Relaxed structures from a DFT study of Zn on Ga's site at the As core of the 90° Shockley partial in GaAs (F-43m)

They can include metastable forms and reference structures, such as a clean host or a free molecule. Learned potentials proposed many of the starting structures, and made any amorphous part.

The defect in the dipole's cell (As288Ga287Zn, net moment 1 μB), relaxed in r2SCAN:
576
Lattice="19.6274 -19.6999 0.0151 21.968 19.6999 -0.0305 0 0 16.0337" pbc="T T T"
Ga 22.718 -15.992 0.009
As 15.673 -13.537 0.008
As 22.621 -13.536 0.006
Ga 17.992 -12.713 0.01
As 10.981 -10.251 0.021
As 17.966 -10.251 0.007
Ga 20.285 -9.434 0.005
As 20.324 -6.975 0.005
As 27.208 -6.984 -0.001
Ga 22.642 -6.151 0.002
Ga 29.513 -6.185 0.018
Ga 8.598 -6.12 0.016
Ga 15.702 -6.142 0
As 8.506 -3.659 0.016
As 22.766 -3.691 -0.001
As 29.582 -3.731 0.011
Ga 3.811 -2.868 0.012
Ga 18.19 -2.869 0.001
As 18.529 -0.424 0
Ga 1.107 0.418 0.015
As 35.426 2.812 -0.008
As 21.143 2.871 -0.005
As 14.355 3.001 -0.008
Ga 23.477 3.706 -0.009
Ga 37.732 3.7 -0.016
Ga 16.642 3.752 -0.002
As 30.597 6.118 0.035
As 16.71 6.186 0.005
As 23.585 6.162 -0.004
Ga 19.006 6.991 -0.003
Ga 25.917 6.974 -0.001
Ga 32.936 6.957 -0.004
As 12.133 9.413 -0.012
As 19.025 9.437 0.002
As 25.95 9.437 -0.003
Ga 14.43 10.211 0.026
Ga 21.322 10.264 -0.007
Ga 28.275 10.261 0.009
As 21.282 12.719 -0.01
As 28.248 12.727 -0.007
Ga 16.689 13.465 -0.008
Ga 23.585 13.543 -0.013
As 23.475 15.999 -0.023
Ga 18.847 16.799 -0.02
As 3.456 -0.415 0.07
Ga 7.902 0.413 0.063
Ga 30.6 3.632 0.058
As 14.403 12.647 0.067
Ga 31.893 -2.967 0.227
Ga 13.893 0.619 0.257
As 32.461 -0.591 0.727
Ga 11.634 0.615 1.315
As 34.738 -0.627 1.748
Ga 12.177 -6.056 1.945
As 12.238 -3.57 1.856
As 28.801 -0.472 1.942
Ga 24.332 0.425 1.925
As 10.967 2.934 1.898
Ga 8.701 7.015 1.947
As 16.975 -16.819 2.007
Ga 19.277 -15.986 2.012
As 19.166 -13.533 2.01
As 26.043 -13.503 1.989
Ga 14.464 -12.75 2.013
Ga 21.47 -12.713 2.008
As 14.464 -10.265 2.008
As 21.438 -10.258 2.006
As 28.306 -10.255 1.99
Ga 30.616 -9.502 2.002
Ga 9.817 -9.392 2.029
Ga 16.798 -9.436 2.013
Ga 23.74 -9.43 2.006
As 30.609 -7.078 2.007
As 16.84 -6.966 2.018
As 23.77 -6.979 2.004
As 9.829 -6.898 2.016
Ga 19.177 -6.153 2.011
Ga 26.076 -6.17 1.999
As 5.025 -3.67 2.025
As 19.306 -3.692 2.016
As 26.171 -3.715 1.995
Ga 35.109 -3.041 2.013
Ga 21.645 -2.858 2
Ga 28.477 -2.925 2.006
Ga 14.679 -2.815 1.98
As 21.972 -0.41 1.981
Ga 17.493 0.419 2.026
Ga 39.273 0.428 1.969
As 4.235 2.874 1.998
As 17.716 2.873 2.003
As 24.639 2.872 1.985
Ga 34.141 3.557 2
Ga 20.023 3.7 2.001
Ga 27.017 3.664 1.989
Ga 6.487 3.759 1.96
Ga 13.212 3.823 1.972
As 27.09 6.137 1.999
As 34.098 6.066 1.991
As 13.269 6.24 2.003
As 20.13 6.154 2.002
Ga 29.437 6.949 2.041
Ga 15.576 6.987 2.01
Ga 22.439 6.986 2
As 15.581 9.421 2.025
As 22.474 9.444 2
As 29.461 9.437 2.016
Ga 17.873 10.24 2.008
Ga 24.789 10.269 2
As 17.834 12.685 2.007
As 24.762 12.731 1.994
Ga 20.118 13.523 1.996
Ga 27.08 13.567 2
As 20.007 15.976 1.983
Ga 22.285 16.815 1.98
As 21.966 19.273 1.983
Ga 32.896 -6.299 2.117
Ga 7.345 -2.799 2.061
As 15.195 -0.401 2.062
Ga 4.642 0.429 2.061
As 31.698 2.766 2.127
As 32.857 -3.876 2.241
As 7.029 -0.344 2.2
Ga 31.063 0.368 2.455
As 11.755 -0.363 3.649
Ga 11.181 -2.758 3.914
As 38.08 -0.431 3.916
Ga 27.652 0.404 3.893
Ga 35.689 0.404 3.87
Ga 9.857 3.808 3.928
As 9.845 6.237 3.944
As 20.435 -16.823 4.016
Ga 22.724 -15.99 4.018
As 15.672 -13.546 4.013
As 22.615 -13.541 4.013
Ga 17.993 -12.72 4.013
Ga 24.905 -12.718 4.007
As 10.981 -10.265 4.025
As 17.969 -10.26 4.012
As 24.864 -10.273 4.008
Ga 27.16 -9.474 3.998
Ga 13.303 -9.393 4.004
Ga 20.287 -9.441 4.01
As 20.327 -6.983 4.009
As 27.16 -7.042 4.005
As 13.324 -6.901 3.983
Ga 29.47 -6.329 4.01
Ga 22.641 -6.153 4.006
Ga 15.68 -6.113 4.019
Ga 8.673 -6.009 4.027
As 29.461 -3.915 3.999
As 36.241 -3.774 4.035
As 22.761 -3.698 4.002
As 15.777 -3.644 4.029
As 8.697 -3.498 4.029
Ga 3.786 -2.879 4.017
Ga 18.16 -2.851 4.016
Ga 25.079 -2.875 3.996
As 3.449 -0.423 4.017
As 25.348 -0.422 3.969
Ga 1.127 0.424 3.995
Ga 20.87 0.422 4.016
As 28.151 2.828 4.021
As 14.287 2.877 3.959
As 21.155 2.872 4.001
As 35.411 2.85 3.991
As 7.573 2.997 3.988
Ga 16.585 3.689 4.002
Ga 23.49 3.702 3.992
Ga 37.746 3.693 3.975
As 16.682 6.142 4.012
As 23.597 6.164 3.999
Ga 32.94 6.938 4.004
Ga 12.137 7.022 4.005
Ga 18.984 6.962 4.005
Ga 25.93 6.984 3.999
As 12.129 9.446 4.01
As 19.013 9.413 4.007
As 25.971 9.456 4
Ga 14.441 10.195 4.04
Ga 21.311 10.25 4.004
Ga 28.301 10.301 4.01
As 21.274 12.706 4
As 28.306 12.786 3.999
Ga 16.691 13.478 4.021
Ga 23.575 13.531 3.996
As 23.458 15.986 3.986
Ga 18.852 16.817 3.981
As 18.515 -0.406 4.069
Ga 14.056 0.409 4.052
Ga 30.578 3.606 4.124
As 30.596 6.096 4.071
As 14.425 12.62 4.081
Ga 31.673 -3.042 4.242
Ga 8.06 0.61 4.274
As 31.148 -0.641 4.781
Ga 10.315 0.608 5.338
As 28.843 -0.623 5.762
As 34.78 -0.483 5.928
Ga 39.249 0.418 5.927
As 10.941 2.928 5.91
As 16.956 -16.826 6.015
Ga 19.265 -15.996 6.019
As 19.157 -13.541 6.021
As 26.042 -13.501 6.025
Ga 14.504 -12.707 6.018
Ga 21.463 -12.722 6.019
As 21.429 -10.266 6.018
As 28.308 -10.257 6.003
As 14.483 -10.237 6.006
Ga 30.611 -9.479 6.031
Ga 9.818 -9.4 6.029
Ga 16.813 -9.426 6.014
Ga 23.731 -9.442 6.01
As 30.605 -7.052 6.039
As 16.853 -6.965 6.009
As 23.755 -6.993 6.013
As 9.828 -6.906 6.027
Ga 19.186 -6.153 6.012
Ga 26.061 -6.202 6.011
Ga 12.174 -6.059 6.007
As 26.127 -3.757 6.01
As 5.002 -3.697 6.013
As 19.315 -3.696 6.008
As 12.228 -3.567 6.004
Ga 28.428 -3.028 5.987
Ga 21.652 -2.864 6.007
Ga 35.079 -2.946 6.019
Ga 7.311 -2.82 6.013
As 21.98 -0.417 6.013
Ga 4.478 0.426 6.047
Ga 24.303 0.437 5.992
As 4.231 2.883 6.01
As 17.696 2.866 6.011
As 24.621 2.882 6.006
Ga 13.233 3.721 5.971
Ga 20.017 3.688 6.003
Ga 26.981 3.695 5.999
Ga 34.235 3.681 6.036
Ga 6.495 3.761 6.018
As 20.125 6.146 6.008
As 34.152 6.147 6.01
As 13.257 6.167 5.993
As 27.078 6.158 6.012
Ga 8.707 7.007 5.965
Ga 15.557 6.961 6.019
Ga 22.437 6.975 6.003
Ga 29.424 6.968 6.048
As 15.576 9.4 6.041
As 22.471 9.434 6.005
As 29.457 9.448 6.021
Ga 17.871 10.22 6.013
Ga 24.786 10.255 6.003
As 17.842 12.664 6.013
As 24.754 12.716 5.998
Ga 20.119 13.528 6.002
Ga 27.069 13.546 5.996
As 20.008 15.986 5.99
Ga 22.289 16.824 5.989
As 21.978 19.284 5.964
Ga 32.902 -6.289 6.094
Ga 14.64 -2.787 6.056
As 6.766 -0.405 6.096
Ga 17.328 0.423 6.068
As 32.867 -3.858 6.175
As 14.931 -0.335 6.195
As 31.907 2.82 6.151
Ga 32.551 0.435 6.468
As 10.194 -0.391 7.654
Ga 10.822 -2.784 7.915
As 25.499 -0.42 7.935
Ga 27.896 0.415 7.896
Ga 35.926 0.384 7.89
Ga 9.87 3.777 7.929
As 20.429 -16.824 8.025
Ga 22.718 -15.992 8.026
As 15.675 -13.534 8.027
As 22.62 -13.537 8.023
Ga 17.995 -12.712 8.028
Ga 24.902 -12.676 8.017
As 10.98 -10.257 8.038
As 17.967 -10.25 8.024
As 24.878 -10.234 8.016
Ga 13.312 -9.42 8.015
Ga 20.286 -9.434 8.022
Ga 27.182 -9.434 8.007
As 20.323 -6.975 8.022
As 27.203 -6.988 8.017
As 13.353 -6.944 7.991
Ga 22.641 -6.152 8.019
Ga 29.508 -6.196 8.037
Ga 8.598 -6.12 8.032
Ga 15.702 -6.143 8.017
As 36.228 -3.796 8.008
As 8.507 -3.66 8.033
As 15.829 -3.685 8.013
As 22.763 -3.692 8.016
As 29.565 -3.741 8.031
Ga 3.813 -2.867 8.029
Ga 18.19 -2.87 8.017
Ga 25.084 -2.862 8.01
As 18.528 -0.425 8.016
As 38.228 -0.439 7.965
Ga 1.111 0.419 8.031
Ga 20.852 0.423 7.999
As 35.441 2.821 8.024
As 7.625 2.886 8
As 21.143 2.871 8.011
As 28.186 2.856 7.981
As 14.355 3.001 8.009
Ga 23.476 3.707 8.009
Ga 37.75 3.706 8.006
Ga 16.642 3.751 8.015
As 30.601 6.102 8.047
As 9.839 6.209 7.964
As 16.71 6.185 8.023
As 23.584 6.162 8.013
Ga 32.939 6.95 8.019
Ga 12.138 6.984 7.995
Ga 19.006 6.99 8.014
Ga 25.915 6.974 8.017
As 12.133 9.412 8.005
As 19.026 9.435 8.02
As 25.949 9.437 8.013
Ga 14.431 10.208 8.044
Ga 21.323 10.263 8.01
Ga 28.274 10.262 8.024
As 21.284 12.718 8.007
As 28.248 12.728 8.009
Ga 16.689 13.464 8.009
Ga 23.586 13.542 8.003
As 23.477 15.999 7.993
Ga 18.849 16.797 7.997
As 3.458 -0.414 8.085
Ga 7.902 0.413 8.08
Ga 30.594 3.612 8.109
As 14.404 12.644 8.088
Ga 31.879 -3.013 8.238
Ga 13.893 0.619 8.274
As 32.43 -0.624 8.75
Ga 11.634 0.615 9.332
As 34.725 -0.616 9.771
As 12.239 -3.57 9.872
Ga 24.325 0.427 9.947
As 10.967 2.934 9.915
As 16.977 -16.818 10.03
Ga 19.279 -15.985 10.032
As 19.166 -13.533 10.028
As 26.043 -13.503 10.006
Ga 14.464 -12.751 10.034
Ga 21.47 -12.713 10.025
As 14.464 -10.265 10.026
As 21.437 -10.258 10.023
As 28.306 -10.256 10.007
Ga 30.616 -9.504 10.019
Ga 9.817 -9.392 10.045
Ga 16.798 -9.436 10.031
Ga 23.739 -9.431 10.023
As 30.607 -7.079 10.026
As 16.839 -6.966 10.035
As 23.769 -6.98 10.022
As 9.829 -6.899 10.032
Ga 19.176 -6.154 10.028
Ga 26.074 -6.172 10.018
Ga 12.177 -6.056 9.961
As 5.025 -3.67 10.041
As 19.305 -3.692 10.033
As 26.167 -3.717 10.014
Ga 35.103 -3.036 10.029
Ga 21.644 -2.859 10.018
Ga 28.472 -2.929 10.034
Ga 14.68 -2.816 9.997
As 28.787 -0.475 9.957
As 21.968 -0.411 9.999
Ga 17.494 0.419 10.044
Ga 39.279 0.43 9.985
As 4.235 2.874 10.015
As 17.716 2.872 10.02
As 24.638 2.873 10.002
Ga 34.143 3.556 10.034
Ga 20.023 3.7 10.018
Ga 27.015 3.667 10.016
Ga 6.487 3.759 9.978
Ga 13.212 3.824 9.989
As 27.09 6.139 10.014
As 34.098 6.065 10.015
As 13.269 6.24 10.02
As 20.13 6.154 10.019
Ga 8.701 7.015 9.964
Ga 15.576 6.987 10.028
Ga 22.439 6.986 10.018
As 15.581 9.421 10.045
As 22.474 9.444 10.017
As 29.462 9.436 10.027
Ga 17.873 10.239 10.024
Ga 24.789 10.269 10.017
As 17.834 12.684 10.023
As 24.763 12.731 10.011
Ga 20.118 13.523 10.012
Ga 27.08 13.567 10.016
As 20.009 15.975 10
Ga 22.287 16.815 9.995
As 21.97 19.272 9.995
Ga 32.892 -6.295 10.136
Ga 7.345 -2.799 10.078
As 15.195 -0.401 10.079
Ga 4.643 0.429 10.078
Ga 29.437 6.948 10.055
As 7.029 -0.344 10.217
As 31.7 2.761 10.162
As 32.851 -3.869 10.266
Ga 31.034 0.37 10.504
As 11.755 -0.363 11.666
Ga 11.181 -2.758 11.931
As 38.089 -0.433 11.925
Ga 27.648 0.406 11.916
Ga 35.698 0.394 11.937
Ga 9.857 3.809 11.945
As 20.435 -16.824 12.034
Ga 22.724 -15.991 12.036
As 15.671 -13.548 12.033
As 22.615 -13.542 12.03
Ga 17.991 -12.721 12.031
Ga 24.905 -12.718 12.024
As 10.981 -10.261 12.042
As 17.969 -10.261 12.03
As 24.864 -10.274 12.025
Ga 27.159 -9.474 12.016
Ga 13.303 -9.39 12.022
Ga 20.287 -9.441 12.028
As 20.327 -6.983 12.027
As 27.159 -7.043 12.022
As 13.324 -6.899 12
Ga 29.469 -6.328 12.029
Ga 22.641 -6.153 12.024
Ga 15.68 -6.112 12.037
Ga 8.673 -6.009 12.043
As 29.467 -3.918 12.018
As 36.24 -3.775 12.048
As 22.761 -3.698 12.02
As 15.777 -3.643 12.046
As 8.697 -3.498 12.046
Ga 3.786 -2.879 12.034
Ga 18.16 -2.85 12.033
Ga 25.079 -2.874 12.015
As 3.449 -0.423 12.033
As 25.345 -0.421 11.986
Ga 1.127 0.423 12.011
Ga 20.87 0.422 12.035
As 28.157 2.831 12.037
As 35.403 2.843 12.025
As 14.288 2.877 11.976
As 21.155 2.872 12.018
As 7.573 2.997 12.005
Ga 16.585 3.689 12.019
Ga 23.49 3.701 12.011
Ga 37.734 3.69 11.997
As 16.683 6.142 12.03
As 9.845 6.237 11.962
As 23.598 6.164 12.016
Ga 32.937 6.943 12.027
Ga 12.137 7.023 12.022
Ga 18.984 6.963 12.022
Ga 25.931 6.985 12.018
As 12.129 9.447 12.028
As 19.013 9.413 12.024
As 25.971 9.457 12.016
Ga 21.311 10.25 12.021
Ga 28.302 10.3 12.025
As 21.274 12.706 12.016
As 28.306 12.785 12.014
Ga 16.69 13.482 12.034
Ga 23.575 13.531 12.012
As 23.458 15.986 12.003
Ga 18.851 16.816 11.995
As 18.516 -0.406 12.087
Ga 14.056 0.409 12.069
As 30.591 6.108 12.08
Ga 14.439 10.202 12.057
As 14.421 12.628 12.101
Ga 30.589 3.623 12.17
Ga 31.664 -2.999 12.262
Ga 8.06 0.61 12.291
As 31.192 -0.612 12.808
Ga 10.314 0.608 13.355
As 28.863 -0.626 13.759
As 34.752 -0.502 13.948
Ga 39.248 0.414 13.945
As 10.941 2.928 13.926
As 16.952 -16.829 14.033
Ga 19.261 -15.998 14.036
As 19.156 -13.542 14.038
As 26.042 -13.5 14.042
Ga 14.499 -12.704 14.035
Ga 21.462 -12.722 14.036
As 21.429 -10.267 14.035
As 28.309 -10.255 14.02
As 14.484 -10.234 14.023
Ga 30.611 -9.475 14.048
Ga 9.818 -9.397 14.046
Ga 16.813 -9.424 14.031
Ga 23.731 -9.442 14.027
As 16.854 -6.963 14.026
As 23.756 -6.993 14.03
As 9.828 -6.903 14.044
Ga 19.187 -6.152 14.029
Ga 26.062 -6.2 14.028
Ga 12.174 -6.057 14.024
As 26.132 -3.756 14.027
As 5.001 -3.698 14.03
As 19.315 -3.696 14.025
As 12.228 -3.566 14.021
Ga 28.433 -3.022 14.002
Ga 21.653 -2.864 14.026
Ga 35.091 -2.928 14.032
Ga 7.31 -2.82 14.03
As 21.984 -0.417 14.032
Ga 24.308 0.436 14.014
As 4.231 2.882 14.027
As 17.697 2.866 14.028
As 24.622 2.881 14.023
Ga 13.233 3.722 13.988
Ga 20.017 3.689 14.02
Ga 26.984 3.692 14.015
Ga 6.495 3.762 14.035
As 20.125 6.147 14.025
As 13.257 6.167 14.01
As 27.08 6.157 14.028
As 34.151 6.151 14.027
Ga 8.707 7.008 13.982
Ga 15.556 6.963 14.035
Ga 22.438 6.975 14.02
As 22.471 9.434 14.023
As 29.456 9.453 14.037
Ga 17.871 10.222 14.028
Ga 24.787 10.256 14.02
As 17.84 12.666 14.027
As 24.753 12.716 14.015
Ga 20.117 13.529 14.018
Ga 27.069 13.545 14.013
As 20.007 15.985 14.006
Ga 22.287 16.824 14.006
As 21.979 19.284 13.98
As 30.607 -7.048 14.056
Ga 32.898 -6.264 14.112
Ga 14.64 -2.786 14.073
As 6.765 -0.405 14.113
Ga 4.476 0.425 14.064
Ga 17.328 0.423 14.085
Ga 34.181 3.68 14.054
Ga 29.425 6.974 14.064
As 15.575 9.403 14.056
As 32.869 -3.837 14.19
As 14.932 -0.335 14.212
As 31.872 2.812 14.158
Zn 32.561 0.476 14.503
As 10.194 -0.391 15.671
Ga 10.822 -2.784 15.931
Ga 27.924 0.411 15.891
Ga 35.92 0.368 15.877
Ga 9.871 3.778 15.945
As 20.428 -16.825 16.041
Ga 24.902 -12.675 16.033
As 24.879 -10.233 16.033
Ga 13.312 -9.417 16.031
Ga 27.184 -9.43 16.023
As 13.354 -6.942 16.008
As 36.229 -3.8 16.022
As 15.829 -3.684 16.03
Ga 25.088 -2.859 16.024
As 25.515 -0.419 15.953
As 38.23 -0.439 15.984
Ga 20.854 0.423 16.017
As 7.626 2.886 16.016
As 28.193 2.856 15.995
As 9.839 6.209 15.981
Ga 12.138 6.985 16.011
